Relaxed structures from a DFT study of vanadium (V, which isn't a vacancy) on In's site in In2O3 (Ia-3)

They can include metastable forms and reference structures, such as a clean host or a free molecule. Learned potentials proposed many of the starting structures, and made any amorphous part.

A periodic cell (In63O96V, net moment 2 μB), relaxed in HSE06:
160
Lattice="0 -10.157 -10.157 0 -10.157 10.157 -10.157 0 10.157" pbc="T T T"
In -2.194 -10.161 -7.622
In 0 -7.617 -7.274
O -0.972 -11.577 -6.425
O -1.426 -8.812 -6.049
In -2.543 -12.35 -5.08
In -0.003 -10.157 -5.079
O -1.42 -13.893 -4.108
O -3.687 -8.814 -4.107
O -4.115 -11.577 -3.733
O -1.351 -11.126 -3.658
O -0.968 -6.497 -3.736
In -0.002 -12.698 -2.885
In -2.192 -15.24 -2.538
In -2.893 -10.157 -2.539
In -2.192 -5.073 -2.541
In -5.101 -12.68 -2.195
In -0.002 -7.616 -2.193
O -6.493 -11.08 -1.478
O -3.735 -14.26 -1.424
O -1.351 -9.187 -1.42
O -0.968 -13.817 -1.343
O -4.115 -8.737 -1.346
O -0.961 -3.647 -1.34
O -1.411 -16.586 -0.977
O -3.687 -11.5 -0.971
O -1.42 -6.421 -0.97
In -5.078 -15.23 -0.002
In -2.545 -13.04 -0.004
In -7.633 -12.327 -0.027
In -0.003 -10.157 0
In -5.107 -10.149 -0.02
In -2.543 -7.964 0.001
In -5.079 -5.078 0.002
In -2.538 -2.881 0.001
O -3.658 -16.579 0.971
O -1.426 -11.502 0.971
O -6.509 -8.812 0.972
O -3.657 -6.422 0.97
O -1.414 -1.341 0.961
O -0.957 -18.897 1.335
O -4.108 -13.814 1.344
O -6.054 -11.574 1.325
O -0.971 -8.737 1.347
O -4.109 -3.656 1.344
O -1.343 -14.267 1.419
O -8.816 -11.119 1.417
O -3.741 -9.189 1.415
O -6.423 -6.054 1.415
O -1.345 -4.107 1.422
In 0 -12.697 2.196
In -5.08 -7.618 2.193
In -2.883 -15.235 2.539
In -7.276 -10.159 2.539
In -2.194 -10.153 2.543
In -2.884 -5.078 2.539
In -5.08 -12.694 2.876
In -5.08 -2.539 2.886
O -4.108 -16.657 3.735
O -1.343 -16.204 3.659
O -6.421 -14.267 3.659
O -9.186 -13.817 3.731
O -0.957 -11.574 3.744
O -3.731 -11.13 3.657
O -8.814 -9.185 3.661
O -6.05 -8.739 3.733
O -4.109 -6.501 3.734
O -1.345 -6.05 3.656
O -6.423 -4.103 3.663
O -3.741 -0.968 3.663
O -3.658 -13.892 4.108
O -6.498 -11.504 4.102
O -1.414 -8.816 4.117
O -8.737 -6.417 4.106
O -3.657 -3.735 4.109
In -2.545 -17.431 5.083
In -5.078 -15.24 5.081
In -7.617 -13.044 5.078
In -2.534 -12.354 5.079
In -5.077 -10.158 5.077
In -7.619 -7.962 5.078
In -2.538 -7.276 5.077
In -5.079 -5.079 5.077
In -7.617 -2.86 5.102
In -5.107 -0.008 5.098
O -8.738 -11.504 6.046
O -3.658 -8.815 6.05
O -6.499 -16.597 6.052
O -1.411 -13.885 6.056
O -6.501 -6.422 6.05
O -6.049 -13.821 6.423
O -4.106 -11.579 6.422
O -9.189 -8.738 6.424
O -0.961 -6.51 6.418
O -6.047 -3.66 6.423
O -3.735 -16.211 6.502
O -8.811 -14.269 6.501
O -1.338 -11.133 6.5
O -6.424 -9.187 6.498
O -3.731 -6.052 6.498
O -8.812 -4.084 6.502
O -6.493 -19.391 6.556
In -5.101 -17.791 7.274
In -5.078 -7.617 7.273
In -7.272 -15.241 7.618
In -7.964 -10.157 7.618
In -2.881 -10.157 7.618
In -7.272 -5.073 7.618
In -10.14 -17.799 7.943
In -5.078 -12.697 7.962
O -8.812 -16.229 8.733
O -3.731 -14.262 8.738
O -6.424 -11.126 8.737
O -1.338 -9.181 8.735
O -8.811 -6.045 8.734
O -6.047 -16.654 8.813
O -9.189 -11.576 8.811
O -4.106 -8.735 8.813
O -6.049 -6.493 8.812
O -9.153 -1.358 8.774
O -8.657 -19.043 9.084
O -6.501 -13.892 9.185
O -3.658 -11.499 9.186
O -8.738 -8.81 9.189
O -6.499 -3.717 9.183
In -7.617 -17.454 10.133
In -10.156 -15.245 10.156
In -7.619 -12.352 10.157
In -5.077 -10.156 10.158
In -2.534 -7.96 10.157
In -7.617 -7.27 10.158
In -10.156 -5.075 10.158
O -8.737 -13.897 11.13
O -6.498 -8.81 11.134
O -8.735 -3.725 11.119
O -9.178 -16.673 11.489
O -6.05 -11.575 11.502
O -9.186 -6.497 11.504
O -8.814 -11.129 11.574
O -3.731 -9.184 11.578
O -6.421 -6.047 11.576
In -10.155 -2.536 12.346
In -5.08 -7.62 12.359
In -7.955 -15.235 12.696
In -7.276 -10.155 12.696
In -7.963 -5.078 12.696
In -10.155 -7.621 13.046
O -8.816 -9.195 13.819
O -9.178 -13.798 13.903
O -6.054 -8.74 13.91
O -6.509 -11.502 14.263
O -8.735 -6.432 14.274
In -10.156 -15.226 15.236
In -10.156 -5.082 15.234
In -10.139 -10.16 15.259
In -7.633 -7.987 15.262
O -8.657 -11.428 16.308
O -9.153 -8.799 16.618
In -10.14 -12.672 17.449
V -7.949 -10.157 17.775
In -10.139 -10.154 20.29

A periodic cell (In63O96V, charge +1, net moment 1 μB), relaxed in HSE06:
160
Lattice="0 -10.157 -10.157 0 -10.157 10.157 -10.157 0 10.157" pbc="T T T"
In -2.202 -10.169 -7.617
In -0.001 -7.623 -7.273
O -0.978 -11.571 -6.463
O -1.422 -8.81 -6.053
In -2.538 -12.352 -5.088
In -5.082 -10.155 -5.071
O -1.43 -13.891 -4.123
O -3.657 -8.814 -4.104
O -4.103 -11.587 -3.739
O -1.342 -11.126 -3.671
O -0.984 -6.488 -3.724
In -0.001 -12.693 -2.888
In -2.196 -15.236 -2.541
In -2.879 -10.154 -2.539
In -2.242 -5.081 -2.526
In -5.077 -12.697 -2.198
O -3.733 -14.265 -1.418
O -0.969 -13.817 -1.35
O -6.428 -11.129 -1.417
O -1.342 -9.163 -1.423
O -4.103 -8.726 -1.337
O -1.198 -3.433 -1.168
O -1.422 -16.595 -0.968
O -3.66 -11.495 -0.97
O -1.426 -6.376 -0.978
In -0.004 -15.24 0
In -2.539 -13.038 0
In -7.614 -12.361 0
In -5.081 -10.15 0.001
In -2.539 -7.949 0
In -5.057 -5.085 -0.028
In -0.021 -5.085 0.029
V -2.539 -2.839 0
In -0.013 -0.03 -0.016
O -1.515 -1.48 0.888
O -3.657 -16.595 0.968
O -1.419 -11.495 0.97
O -6.504 -8.805 0.976
O -3.652 -6.376 0.978
O -3.88 -3.433 1.169
O -0.972 -18.956 1.346
O -6.062 -11.572 1.348
O -0.976 -8.726 1.338
O -1.345 -14.265 1.418
O -4.109 -13.818 1.351
O -8.85 -11.142 1.413
O -3.737 -9.163 1.423
O -6.4 -6.019 1.409
O -1.376 -4.094 1.365
In -0.001 -12.697 2.198
In -5.085 -7.608 2.202
In -0.016 -2.567 2.178
In -2.882 -15.236 2.541
In -7.285 -10.159 2.537
In -2.199 -10.154 2.539
In -2.837 -5.08 2.526
In -5.078 -12.693 2.888
In -5.051 -2.511 2.866
O -6.398 -4.088 3.621
O -4.106 -16.654 3.732
O -1.339 -16.199 3.667
O -6.423 -14.261 3.659
O -9.191 -13.818 3.726
O -0.976 -11.587 3.739
O -3.736 -11.125 3.671
O -8.815 -9.187 3.653
O -6.052 -8.732 3.737
O -4.095 -6.487 3.724
O -1.328 -6.048 3.654
O -3.733 -0.962 3.668
O -3.653 -3.731 4.022
O -3.648 -13.89 4.123
O -6.498 -11.498 4.111
O -1.422 -8.813 4.104
O -8.735 -6.417 4.11
In -2.541 -17.43 5.079
In -10.15 -15.239 5.083
In -5.086 -15.239 5.075
In -7.618 -13.039 5.078
In -2.541 -12.352 5.089
In -10.155 -10.154 5.073
In -5.081 -10.154 5.084
In -7.618 -7.96 5.078
In -2.538 -7.273 5.078
In -10.154 -5.078 5.098
In -5.082 -5.078 5.059
In -7.618 -2.872 5.078
O -6.503 -16.581 6.048
O -8.738 -11.499 6.046
O -6.501 -6.417 6.047
O -1.426 -13.888 6.135
O -3.657 -8.81 6.053
O -6.044 -13.819 6.432
O -9.183 -8.733 6.42
O -0.973 -6.498 6.425
O -6.053 -3.658 6.406
O -6.423 -19.346 6.501
O -3.75 -16.206 6.502
O -8.813 -14.261 6.499
O -4.1 -11.571 6.464
O -1.346 -11.119 6.489
O -6.421 -9.187 6.504
O -3.739 -6.042 6.49
O -8.838 -4.088 6.536
In -5.084 -17.782 7.271
In -0.027 -12.668 7.291
In -5.077 -7.623 7.273
In -7.276 -15.241 7.615
In -7.951 -10.159 7.62
In -2.877 -10.168 7.617
In -7.274 -5.076 7.618
In -10.156 -17.779 7.962
In -5.062 -12.723 7.979
In -10.151 -7.608 7.955
O -8.812 -16.209 8.739
O -6.385 -11.142 8.744
O -1.347 -9.206 8.74
O -8.836 -6.019 8.747
O -6.047 -16.66 8.809
O -3.702 -14.252 8.792
O -9.173 -11.572 8.809
O -4.107 -8.799 8.811
O -6.051 -6.51 8.811
O -9.192 -1.445 8.813
O -8.743 -18.983 9.187
O -6.487 -13.902 9.203
O -8.731 -8.804 9.181
O -6.493 -3.738 9.182
O -3.563 -11.637 9.269
In -7.619 -17.432 10.153
In -7.622 -12.36 10.157
In -5.066 -10.187 10.173
In -10.154 -10.15 10.156
In -2.539 -7.979 10.157
In -7.616 -7.275 10.161
In -5.075 -5.083 10.157
O -8.742 -13.895 11.132
O -6.492 -8.826 11.128
O -8.749 -3.745 11.112
O -9.185 -16.667 11.503
O -6.043 -11.602 11.501
O -9.189 -6.503 11.505
O -8.808 -11.129 11.574
O -3.731 -9.206 11.574
O -6.423 -6.052 11.575
In -5.08 -7.622 12.352
In -7.961 -15.233 12.696
In -7.274 -10.157 12.698
In -7.959 -5.084 12.699
In -10.151 -7.624 13.043
O -8.813 -9.188 13.813
O -9.183 -13.815 13.908
O -6.047 -8.736 13.893
O -6.494 -11.496 14.261
O -8.732 -6.424 14.265
In -10.154 -10.155 15.228
In -7.618 -7.963 15.235
O -8.741 -11.496 16.209
O -9.188 -8.736 16.578
In -7.962 -10.157 17.773

A periodic cell (In63O96V, charge +2), relaxed in HSE06:
160
Lattice="0 -10.157 -10.157 0 -10.157 10.157 -10.157 0 10.157" pbc="T T T"
In -2.194 -10.158 -7.617
O -0.98 -11.572 -6.417
O -1.44 -8.812 -6.048
In -2.538 -12.358 -5.082
In -0.006 -10.157 -5.07
O -1.422 -13.886 -4.1
O -3.748 -8.804 -4.103
O -4.136 -11.566 -3.737
O -1.367 -11.126 -3.655
O -0.962 -6.484 -3.742
In 0 -12.698 -2.878
In -2.189 -15.243 -2.541
In -2.903 -10.157 -2.539
In -2.189 -5.071 -2.537
In -0.009 -17.787 -2.27
In -5.044 -12.745 -2.222
In 0 -7.616 -2.2
O -6.584 -11.017 -1.602
O -3.721 -14.273 -1.415
O -1.367 -9.188 -1.423
O -0.962 -13.829 -1.336
O -4.136 -8.748 -1.342
O -0.98 -3.661 -1.319
O -1.402 -16.598 -0.989
O -3.748 -11.51 -0.976
O -1.422 -6.427 -0.978
In -0.001 -15.262 0.005
In -5.075 -15.234 0.01
In -2.54 -13.045 0.004
In -7.668 -12.375 0.024
In -0.006 -10.157 -0.009
In -5.072 -10.136 0.027
In -2.538 -7.956 0.004
In -0.013 -5.093 0.011
In -2.555 -2.892 0.007
In -0.029 -0.071 -0.018
O -6.537 -8.821 0.941
O -3.65 -16.576 0.976
O -1.44 -11.502 0.97
O -3.662 -6.422 0.967
O -1.438 -1.36 0.979
O -0.932 -18.916 1.315
O -4.112 -13.806 1.341
O -6.075 -11.569 1.275
O -0.98 -8.742 1.339
O -4.114 -3.657 1.345
O -1.337 -14.267 1.425
O -8.833 -11.12 1.424
O -3.748 -9.178 1.426
O -6.417 -6.052 1.419
O -1.351 -4.113 1.427
In -5.082 -7.608 2.199
In -0.021 -2.553 2.214
In -2.88 -15.235 2.539
In -7.294 -10.154 2.545
In -2.194 -10.155 2.539
In -2.889 -5.078 2.539
In -5.08 -12.694 2.871
In -10.155 -7.62 2.883
In -0.021 -7.604 2.865
In -5.082 -2.548 2.88
O -3.726 -11.136 3.647
O -4.112 -16.664 3.738
O -1.337 -16.204 3.654
O -6.42 -14.267 3.658
O -9.184 -13.808 3.743
O -8.822 -9.177 3.667
O -6.057 -8.741 3.719
O -4.114 -6.5 3.734
O -1.351 -6.044 3.652
O -6.417 -4.105 3.66
O -3.748 -0.979 3.652
O -0.932 -11.554 3.764
O -3.65 -13.895 4.103
O -6.492 -11.506 4.08
O -1.438 -8.797 4.1
O -8.739 -6.399 4.105
O -3.662 -3.735 4.112
In -2.54 -17.425 5.075
In -5.075 -15.237 5.069
In -0.001 -15.209 5.074
In -7.616 -13.043 5.08
In -2.523 -12.359 5.071
In -5.069 -10.157 5.071
In -0.029 -10.086 5.097
In -7.622 -7.957 5.081
In -2.555 -7.265 5.072
In -5.077 -5.096 5.073
In -0.013 -5.064 5.067
In -7.577 -2.884 5.096
In -5.072 -0.02 5.052
O -8.739 -11.51 6.049
O -6.483 -16.654 6.063
O -1.402 -13.873 6.068
O -3.645 -8.822 6.055
O -6.514 -6.417 6.057
O -6.049 -13.839 6.419
O -4.075 -11.582 6.416
O -9.187 -8.741 6.425
O -0.98 -6.496 6.398
O -6.035 -3.677 6.421
O -3.721 -16.197 6.494
O -8.815 -14.289 6.514
O -1.272 -11.128 6.509
O -6.413 -9.187 6.494
O -3.74 -6.053 6.504
O -8.802 -3.983 6.503
O -6.584 -19.454 6.681
In -5.044 -17.726 7.301
In -0.009 -12.684 7.349
In -5.076 -7.619 7.282
In -7.278 -15.248 7.616
In -7.957 -10.157 7.618
In -2.869 -10.157 7.618
In -7.278 -5.066 7.62
In -5.076 -12.695 7.953
O -8.802 -16.331 8.733
O -3.74 -14.261 8.732
O -6.413 -11.126 8.742
O -1.272 -9.186 8.727
O -8.815 -6.025 8.721
O -6.035 -16.636 8.815
O -9.187 -11.573 8.811
O -4.075 -8.732 8.819
O -6.049 -6.475 8.817
O -9.163 -1.424 8.838
O -8.466 -19.211 8.86
O -6.514 -13.897 9.178
O -3.645 -11.492 9.18
O -8.739 -8.804 9.187
O -6.483 -3.66 9.173
In -7.577 -17.43 10.14
In -5.077 -15.218 10.163
In -7.622 -12.356 10.154
In -5.069 -10.157 10.164
In -2.523 -7.955 10.165
In -7.616 -7.271 10.156
O -8.739 -13.915 11.13
O -8.751 -3.748 11.143
O -6.492 -8.808 11.156
O -9.165 -16.702 11.474
O -6.057 -11.572 11.517
O -9.184 -6.506 11.492
O -8.822 -11.137 11.568
O -3.726 -9.178 11.589
O -6.42 -6.046 11.578
In -10.155 -12.694 12.353
In -5.08 -7.619 12.365
In -7.956 -15.235 12.696
In -7.294 -10.159 12.691
In -7.961 -5.078 12.696
O -8.833 -9.194 13.811
O -9.165 -13.769 13.919
O -6.075 -8.744 13.961
O -8.751 -6.409 14.25
O -6.537 -11.492 14.295
In -7.668 -7.939 15.212
O -8.466 -11.259 16.532
O -9.163 -8.733 16.555
V -7.798 -10.157 17.775

A periodic cell (In63O96V, charge +1, net moment 1 μB), relaxed in HSE06:
160
Lattice="0 -10.157 -10.157 0 -10.157 10.157 -10.157 0 10.157" pbc="T T T"
In -2.196 -10.161 -7.617
O -0.973 -11.575 -6.424
O -1.431 -8.811 -6.051
In -2.543 -12.352 -5.08
In -0.004 -10.157 -5.075
O -1.418 -13.889 -4.106
O -3.719 -8.811 -4.107
O -4.127 -11.574 -3.732
O -1.359 -11.125 -3.658
O -0.963 -6.49 -3.74
In 0 -12.698 -2.883
In -2.194 -15.236 -2.541
In -2.9 -10.157 -2.54
In -2.194 -5.078 -2.538
In -0.001 -17.788 -2.243
In -5.089 -12.697 -2.202
In 0 -7.617 -2.197
O -6.558 -11.045 -1.516
O -3.731 -14.261 -1.422
O -1.359 -9.189 -1.422
O -0.963 -13.824 -1.34
O -4.127 -8.74 -1.348
O -0.97 -3.655 -1.329
O -1.408 -16.59 -0.984
O -3.72 -11.503 -0.972
O -1.418 -6.425 -0.974
In -5.075 -15.231 0.001
In -2.544 -13.041 -0.002
In -7.644 -12.335 -0.016
In -0.004 -10.157 -0.004
In -5.107 -10.141 -0.013
In -2.543 -7.962 0.001
In -0.003 -5.083 0.007
In -2.545 -2.887 0.005
In -0.006 -0.029 -0.022
O -3.654 -16.577 0.973
O -1.431 -11.503 0.972
O -6.523 -8.814 0.964
O -3.657 -6.422 0.968
O -1.424 -1.348 0.968
O -0.94 -18.905 1.321
O -4.108 -13.811 1.342
O -6.063 -11.57 1.306
O -0.973 -8.739 1.344
O -4.109 -3.656 1.344
O -1.338 -14.268 1.422
O -8.823 -11.112 1.407
O -3.747 -9.187 1.413
O -6.417 -6.053 1.415
O -1.345 -4.109 1.424
In -5.078 -7.616 2.195
In -0.005 -2.543 2.197
In -2.881 -15.236 2.539
In -7.282 -10.157 2.542
In -2.196 -10.153 2.537
In -2.884 -5.079 2.539
In -5.08 -12.694 2.871
In -10.154 -7.618 2.882
In -0.005 -7.615 2.88
In -5.078 -2.542 2.883
O -4.108 -16.661 3.735
O -1.338 -16.204 3.656
O -6.419 -14.268 3.659
O -9.182 -13.816 3.734
O -3.725 -11.133 3.652
O -8.816 -9.182 3.663
O -6.05 -8.74 3.729
O -4.109 -6.501 3.733
O -1.345 -6.048 3.653
O -6.417 -4.105 3.662
O -3.747 -0.971 3.664
O -0.94 -11.567 3.756
O -3.654 -13.894 4.104
O -6.493 -11.505 4.094
O -1.424 -8.809 4.11
O -8.736 -6.406 4.103
O -3.657 -3.736 4.109
In -2.544 -17.431 5.079
In -5.075 -15.241 5.076
In -7.614 -13.045 5.079
In -2.529 -12.359 5.072
In -5.071 -10.158 5.075
In -0.006 -10.128 5.099
In -7.618 -7.96 5.079
In -2.545 -7.271 5.072
In -5.076 -5.086 5.075
In -0.003 -5.075 5.071
In -7.589 -2.866 5.105
In -5.107 -0.016 5.09
O -8.738 -11.508 6.047
O -6.492 -16.621 6.056
O -1.408 -13.881 6.062
O -3.647 -8.82 6.053
O -6.508 -6.419 6.054
O -6.046 -13.828 6.42
O -4.084 -11.58 6.419
O -9.186 -8.74 6.423
O -0.97 -6.503 6.406
O -6.04 -3.668 6.423
O -3.731 -16.21 6.499
O -8.811 -14.28 6.508
O -1.297 -11.135 6.504
O -6.416 -9.187 6.497
O -3.734 -6.053 6.5
O -8.809 -4.023 6.503
O -6.558 -19.427 6.593
In -5.089 -17.775 7.28
In -0.001 -12.683 7.32
In -5.075 -7.618 7.277
In -7.273 -15.246 7.615
In -7.959 -10.157 7.617
In -2.87 -10.157 7.617
In -7.273 -5.069 7.619
In -5.075 -12.696 7.957
O -8.809 -16.292 8.731
O -3.734 -14.261 8.735
O -6.416 -11.127 8.737
O -1.297 -9.179 8.731
O -8.811 -6.034 8.726
O -6.04 -16.646 8.811
O -9.186 -11.575 8.811
O -4.084 -8.734 8.815
O -6.047 -6.486 8.814
O -9.172 -1.365 8.78
O -8.512 -19.146 8.958
O -6.508 -13.896 9.181
O -3.647 -11.495 9.181
O -8.738 -8.806 9.187
O -6.492 -3.693 9.178
In -7.589 -17.448 10.129
In -10.156 -15.255 10.159
In -5.076 -15.228 10.16
In -7.618 -12.355 10.155
In -5.071 -10.157 10.159
In -2.529 -7.956 10.162
In -7.614 -7.27 10.155
O -8.736 -13.909 11.131
O -6.493 -8.809 11.14
O -8.739 -3.726 11.122
O -9.166 -16.694 11.476
O -6.05 -11.574 11.505
O -9.182 -6.499 11.5
O -8.816 -11.133 11.571
O -3.725 -9.181 11.582
O -6.419 -6.046 11.576
In -10.154 -12.697 12.352
In -5.08 -7.62 12.363
In -7.95 -15.236 12.696
In -7.282 -10.157 12.692
In -7.96 -5.079 12.696
O -8.823 -9.203 13.827
O -9.166 -13.778 13.916
O -6.063 -8.745 13.928
O -6.523 -11.501 14.27
O -8.739 -6.432 14.269
In -10.156 -15.216 15.232
In -7.644 -7.979 15.251
O -8.512 -11.326 16.433
O -9.172 -8.792 16.611
V -7.916 -10.157 17.774

A periodic cell (In63O96V, net moment 2 μB), relaxed in HSE06:
160
Lattice="0 -10.157 -10.157 0 -10.157 10.157 -10.157 0 10.157" pbc="T T T"
In -2.203 -10.169 -7.618
In -0.002 -7.623 -7.275
O -0.979 -11.572 -6.463
O -1.423 -8.811 -6.054
In -2.538 -12.354 -5.089
In -5.082 -10.156 -5.072
O -1.43 -13.892 -4.123
O -3.657 -8.814 -4.104
O -4.102 -11.588 -3.741
O -1.341 -11.126 -3.671
O -0.985 -6.489 -3.726
In -0.001 -12.694 -2.887
In -2.197 -15.237 -2.541
In -2.878 -10.154 -2.54
In -2.245 -5.082 -2.527
In -5.077 -12.697 -2.199
O -3.734 -14.265 -1.419
O -6.427 -11.13 -1.418
O -1.341 -9.162 -1.424
O -0.97 -13.817 -1.35
O -4.102 -8.725 -1.337
O -1.202 -3.425 -1.167
O -1.422 -16.595 -0.969
O -3.659 -11.494 -0.972
O -1.427 -6.373 -0.98
In -0.004 -15.24 0
In -2.539 -13.037 0
In -7.614 -12.362 0
In -5.081 -10.15 0
In -2.539 -7.948 0
In -5.057 -5.082 -0.026
In -0.02 -5.086 0.029
V -2.537 -2.835 -0.003
In -0.012 -0.03 -0.017
O -1.518 -1.478 0.889
O -3.656 -16.595 0.968
O -1.42 -11.494 0.97
O -6.505 -8.806 0.976
O -3.651 -6.375 0.978
O -3.881 -3.435 1.169
O -0.972 -18.956 1.345
O -4.109 -13.817 1.35
O -6.063 -11.574 1.347
O -0.976 -8.725 1.336
O -1.345 -14.265 1.418
O -8.852 -11.143 1.413
O -3.738 -9.163 1.423
O -6.399 -6.02 1.41
O -1.375 -4.094 1.364
In -0.001 -12.697 2.198
In -5.085 -7.608 2.202
In -0.016 -2.567 2.179
In -2.881 -15.236 2.54
In -7.286 -10.159 2.536
In -2.201 -10.154 2.539
In -2.837 -5.079 2.524
In -5.077 -12.694 2.886
In -5.051 -2.513 2.862
O -6.397 -4.088 3.619
O -4.106 -16.655 3.733
O -1.339 -16.2 3.666
O -6.422 -14.261 3.658
O -9.19 -13.818 3.726
O -0.976 -11.588 3.74
O -3.737 -11.126 3.67
O -8.816 -9.187 3.652
O -6.053 -8.732 3.738
O -4.095 -6.488 3.724
O -1.327 -6.048 3.652
O -3.734 -0.963 3.665
O -3.651 -3.732 4.022
O -3.647 -13.892 4.123
O -6.498 -11.498 4.11
O -1.423 -8.814 4.103
O -8.735 -6.416 4.109
In -2.541 -17.432 5.078
In -10.15 -15.239 5.082
In -5.086 -15.239 5.074
In -7.618 -13.038 5.078
In -2.541 -12.354 5.088
In -10.155 -10.154 5.073
In -5.081 -10.154 5.083
In -7.618 -7.959 5.078
In -2.538 -7.273 5.077
In -10.154 -5.078 5.098
In -5.081 -5.078 5.058
In -7.617 -2.871 5.077
O -6.505 -16.58 6.049
O -8.736 -11.498 6.046
O -6.502 -6.416 6.047
O -1.427 -13.889 6.137
O -3.656 -8.811 6.053
O -6.044 -13.818 6.43
O -9.183 -8.732 6.419
O -0.973 -6.499 6.423
O -6.053 -3.657 6.405
O -6.422 -19.345 6.501
O -3.752 -16.207 6.502
O -8.813 -14.261 6.499
O -4.099 -11.572 6.464
O -1.344 -11.12 6.49
O -6.42 -9.187 6.504
O -3.74 -6.043 6.49
O -8.839 -4.088 6.537
In -5.085 -17.782 7.272
In -0.026 -12.668 7.29
In -5.077 -7.623 7.274
In -7.277 -15.241 7.615
In -7.949 -10.159 7.619
In -2.875 -10.168 7.617
In -7.275 -5.076 7.617
In -10.156 -17.779 7.96
In -5.063 -12.724 7.978
In -10.151 -7.608 7.953
O -8.813 -16.21 8.737
O -6.384 -11.142 8.742
O -1.346 -9.206 8.739
O -8.837 -6.02 8.746
O -6.046 -16.659 8.81
O -3.703 -14.25 8.79
O -9.173 -11.573 8.809
O -4.106 -8.799 8.812
O -6.051 -6.511 8.812
O -9.192 -1.446 8.814
O -8.742 -18.984 9.185
O -6.488 -13.902 9.201
O -8.73 -8.806 9.18
O -6.495 -3.74 9.181
O -3.563 -11.637 9.27
In -7.619 -17.433 10.153
In -7.622 -12.361 10.156
In -5.066 -10.187 10.173
In -10.154 -10.15 10.156
In -2.539 -7.978 10.156
In -7.616 -7.276 10.16
In -5.075 -5.083 10.156
O -8.742 -13.896 11.132
O -6.492 -8.827 11.127
O -8.748 -3.746 11.112
O -9.184 -16.668 11.501
O -6.045 -11.602 11.498
O -9.188 -6.504 11.503
O -8.809 -11.13 11.574
O -3.732 -9.206 11.574
O -6.422 -6.053 11.575
In -5.08 -7.622 12.352
In -7.96 -15.233 12.696
In -7.275 -10.157 12.698
In -7.958 -5.084 12.699
In -10.152 -7.624 13.042
O -8.814 -9.188 13.811
O -9.183 -13.814 13.909
O -6.048 -8.735 13.893
O -6.494 -11.495 14.259
O -8.732 -6.423 14.264
In -10.154 -10.155 15.227
In -7.618 -7.962 15.235
O -8.74 -11.495 16.209
O -9.188 -8.735 16.577
In -7.96 -10.157 17.772
